Relaxed structures: Mg2HgZn2Se5

Films of Mg2HgZn2Se5 with (100) faces were cut to different thicknesses. Each has the bulk's composition, and bare surfaces. Indices refer to the conventional cell of the ordered crystal (I-4m2). The in-plane lattice was held at the bulk's, and all atoms relaxed.

The (100) surface of Mg2HgZn2Se5 (I-4m2), 4.1 Å film, relaxed in HSE06:
20
Lattice="4.1609 0 0 0 29.6086 0 0 0 15.063" pbc="T T F"
Se 0 19.203 6.05
Se 0 2.015 6.242
Se 0 13.579 6.272
Se 0 25.54 6.522
Se 0 7.407 6.571
Mg 2.08 20.236 6.982
Zn 2.08 2.826 7.237
Mg 2.08 8.566 7.298
Hg 2.08 14.771 7.258
Zn 2.08 26.497 7.327
Zn 0 11.693 7.736
Zn 0 17.631 7.826
Mg 0 23.371 7.765
Hg 0 29.576 7.805
Mg 0 5.431 8.081
Se 2.08 10.735 8.541
Se 2.08 22.211 8.492
Se 2.08 16.819 8.821
Se 2.08 28.384 8.791
Se 2.08 4.399 9.013

The (100) surface of Mg2HgZn2Se5 (I-4m2), 4.1 Å film, relaxed in PBEsol:
20
Lattice="4.1258 0 0 0 29.4534 0 0 0 15.063" pbc="T T F"
Se 0 19.061 6.069
Se 0 2.051 6.162
Se 0 13.551 6.329
Se 0 7.343 6.499
Se 0 25.409 6.537
Mg 2.063 20.064 7.083
Zn 2.063 2.814 7.2
Mg 2.063 8.504 7.279
Hg 2.063 14.74 7.335
Zn 2.063 26.368 7.33
Hg 0 0.014 7.728
Zn 0 11.642 7.733
Mg 0 23.23 7.784
Zn 0 17.54 7.863
Mg 0 5.337 7.98
Se 2.063 10.682 8.526
Se 2.063 22.069 8.564
Se 2.063 28.278 8.735
Se 2.063 16.777 8.901
Se 2.063 4.334 8.994

The (100) surface of Mg2HgZn2Se5 (I-4m2), 4.1 Å film, relaxed in r2SCAN:
20
Lattice="4.1441 0 0 0 29.6001 0 0 0 15.063" pbc="T T F"
Se 0 2.008 6.042
Se 0 18.953 6.081
Se 0 13.746 6.201
Se 0 25.666 6.687
Se 0 7.347 6.769
Mg 2.072 20.061 6.941
Zn 2.072 2.755 7.082
Hg 2.072 14.883 7.294
Mg 2.072 8.566 7.39
Zn 2.072 26.615 7.481
Zn 0 11.815 7.582
Mg 0 23.366 7.673
Hg 0 0.083 7.769
Zn 0 17.555 7.981
Mg 0 5.261 8.122
Se 2.072 22.147 8.294
Se 2.072 10.866 8.376
Se 2.072 28.546 8.862
Se 2.072 4.153 8.982
Se 2.072 16.808 9.022

The (100) surface of Mg2HgZn2Se5 (I-4m2), 6.2 Å film, relaxed in HSE06:
30
Lattice="4.1609 0 0 0 29.6086 0 0 0 17.1261" pbc="T T F"
Se 0 1.668 6.257
Se 0 7.403 6.365
Se 0 13.148 6.374
Se 0 19.219 6.388
Se 0 25.301 6.372
Mg 2.08 8.69 6.811
Mg 2.08 20.507 6.828
Zn 2.08 2.754 6.873
Hg 2.08 14.57 6.91
Zn 2.08 26.413 6.925
Hg 0 0.334 8.563
Se 2.08 4.499 8.563
Mg 0 6.063 8.563
Se 2.08 10.547 8.563
Zn 0 11.977 8.563
Se 2.08 16.607 8.563
Zn 0 18.044 8.563
Se 2.08 22.374 8.563
Mg 0 23.923 8.563
Se 2.08 28.209 8.563
Hg 2.08 14.57 10.216
Zn 2.08 26.413 10.201
Zn 2.08 2.754 10.253
Mg 2.08 8.69 10.315
Mg 2.08 20.507 10.298
Se 0 19.219 10.738
Se 0 7.403 10.761
Se 0 13.148 10.752
Se 0 25.301 10.754
Se 0 1.668 10.869

The (100) surface of Mg2HgZn2Se5 (I-4m2), 6.2 Å film, relaxed in PBEsol:
30
Lattice="4.1258 0 0 0 29.4534 0 0 0 17.1261" pbc="T T F"
Se 0 1.65 6.251
Se 0 7.348 6.354
Se 0 13.065 6.386
Se 0 19.072 6.383
Se 0 25.195 6.371
Mg 2.063 8.654 6.832
Zn 2.063 2.708 6.914
Mg 2.063 20.381 6.85
Hg 2.063 14.49 6.959
Zn 2.063 26.277 6.978
Hg 0 0.369 8.563
Se 2.063 4.457 8.563
Mg 0 6.037 8.563
Se 2.063 10.53 8.563
Zn 0 11.94 8.563
Se 2.063 16.549 8.563
Zn 0 17.966 8.563
Se 2.063 22.266 8.563
Mg 0 23.83 8.563
Se 2.063 28.086 8.563
Zn 2.063 26.277 10.148
Zn 2.063 2.708 10.212
Hg 2.063 14.49 10.167
Mg 2.063 8.654 10.294
Mg 2.063 20.381 10.276
Se 0 13.065 10.74
Se 0 19.072 10.743
Se 0 7.348 10.772
Se 0 25.195 10.756
Se 0 1.65 10.875

The (100) surface of Mg2HgZn2Se5 (I-4m2), 6.2 Å film, relaxed in r2SCAN:
30
Lattice="4.1441 0 0 0 29.6001 0 0 0 17.1261" pbc="T T F"
Se 0 1.681 6.241
Se 0 7.393 6.37
Se 0 13.118 6.384
Se 0 19.205 6.39
Se 0 25.31 6.382
Mg 2.072 8.69 6.809
Mg 2.072 20.5 6.828
Zn 2.072 2.741 6.889
Hg 2.072 14.562 6.94
Zn 2.072 26.403 6.958
Hg 0 0.371 8.563
Se 2.072 4.481 8.563
Mg 0 6.051 8.563
Se 2.072 10.545 8.563
Zn 0 11.967 8.563
Se 2.072 16.63 8.563
Zn 0 18.055 8.563
Se 2.072 22.367 8.563
Mg 0 23.92 8.563
Se 2.072 28.207 8.563
Zn 2.072 2.741 10.237
Hg 2.072 14.562 10.186
Zn 2.072 26.403 10.168
Mg 2.072 8.69 10.317
Mg 2.072 20.5 10.298
Se 0 13.118 10.742
Se 0 19.205 10.736
Se 0 25.31 10.744
Se 0 7.393 10.756
Se 0 1.681 10.885

The (100) surface of Mg2HgZn2Se5 (I-4m2), 8.3 Å film, relaxed in HSE06:
40
Lattice="4.1609 0 0 0 29.6086 0 0 0 19.1891" pbc="T T F"
Se 0 1.793 6.283
Se 0 7.394 6.332
Se 0 13.108 6.302
Se 0 19.204 6.256
Se 0 25.337 6.334
Mg 2.08 8.63 6.922
Mg 2.08 20.391 6.94
Hg 2.08 14.482 6.991
Zn 2.08 26.371 7.021
Zn 2.08 2.787 7.073
Hg 0 0.159 8.313
Zn 0 17.881 8.287
Zn 0 11.9 8.412
Mg 0 23.84 8.406
Mg 0 6.009 8.452
Se 2.08 10.511 8.623
Se 2.08 16.527 8.558
Se 2.08 22.321 8.58
Se 2.08 28.135 8.678
Se 2.08 4.501 8.764
Se 0 19.305 10.425
Se 0 13.331 10.512
Se 0 1.723 10.631
Se 0 7.517 10.609
Se 0 25.315 10.566
Mg 2.08 20.813 10.737
Mg 2.08 9.035 10.784
Zn 2.08 26.705 10.777
Zn 2.08 3.076 10.902
Hg 2.08 14.963 10.876
Zn 0 17.591 12.116
Mg 0 5.586 12.249
Zn 0 11.567 12.168
Hg 0 29.286 12.198
Mg 0 23.434 12.267
Se 2.08 4.4 12.933
Se 2.08 10.533 12.855
Se 2.08 16.598 12.906
Se 2.08 22.198 12.857
Se 2.08 27.912 12.887

The (100) surface of Mg2HgZn2Se5 (I-4m2), 8.3 Å film, relaxed in PBEsol:
40
Lattice="4.1258 0 0 0 29.4534 0 0 0 19.1891" pbc="T T F"
Se 0 1.785 6.288
Se 0 7.355 6.304
Se 0 13.031 6.327
Se 0 19.062 6.267
Se 0 25.229 6.337
Mg 2.063 8.595 6.96
Mg 2.063 20.235 7.034
Zn 2.063 2.74 7.117
Hg 2.063 14.397 7.053
Zn 2.063 26.231 7.069
Hg 0 0.177 8.33
Zn 0 17.786 8.297
Mg 0 5.973 8.419
Zn 0 11.863 8.432
Mg 0 23.736 8.409
Se 2.063 10.496 8.64
Se 2.063 16.456 8.582
Se 2.063 22.208 8.622
Se 2.063 27.996 8.69
Se 2.063 4.456 8.781
Se 0 19.183 10.408
Se 0 13.269 10.499
Se 0 25.223 10.549
Se 0 1.729 10.608
Se 0 7.482 10.567
Mg 2.063 9.009 10.78
Mg 2.063 20.7 10.77
Zn 2.063 26.589 10.757
Zn 2.063 3.059 10.892
Hg 2.063 14.903 10.859
Zn 0 11.504 12.12
Zn 0 17.466 12.072
Hg 0 29.124 12.136
Mg 0 5.509 12.156
Mg 0 23.322 12.229
Se 2.063 4.335 12.922
Se 2.063 10.503 12.852
Se 2.063 16.512 12.901
Se 2.063 22.082 12.885
Se 2.063 27.757 12.862

The (100) surface of Mg2HgZn2Se5 (I-4m2), 8.3 Å film, relaxed in r2SCAN:
40
Lattice="4.1441 0 0 0 29.6001 0 0 0 19.1891" pbc="T T F"
Se 0 1.816 6.276
Se 0 7.392 6.334
Se 0 13.08 6.311
Se 0 19.18 6.261
Se 0 25.35 6.353
Mg 2.072 8.64 6.911
Mg 2.072 20.371 6.95
Hg 2.072 14.469 7.034
Zn 2.072 2.779 7.093
Zn 2.072 26.363 7.057
Hg 0 0.171 8.303
Zn 0 17.882 8.292
Zn 0 11.893 8.414
Mg 0 23.834 8.411
Mg 0 6.006 8.451
Se 2.072 10.511 8.623
Se 2.072 16.542 8.567
Se 2.072 22.309 8.578
Se 2.072 28.122 8.696
Se 2.072 4.492 8.768
Se 0 19.292 10.421
Se 0 13.322 10.493
Se 0 1.742 10.622
Se 0 7.509 10.611
Se 0 25.311 10.566
Mg 2.072 20.806 10.738
Mg 2.072 9.034 10.778
Zn 2.072 26.693 10.775
Zn 2.072 3.082 10.897
Hg 2.072 14.971 10.886
Zn 0 11.563 12.132
Zn 0 17.579 12.096
Mg 0 5.571 12.24
Hg 0 29.27 12.155
Mg 0 23.44 12.278
Se 2.072 10.55 12.836
Se 2.072 4.38 12.929
Se 2.072 16.616 12.913
Se 2.072 22.192 12.855
Se 2.072 27.88 12.878
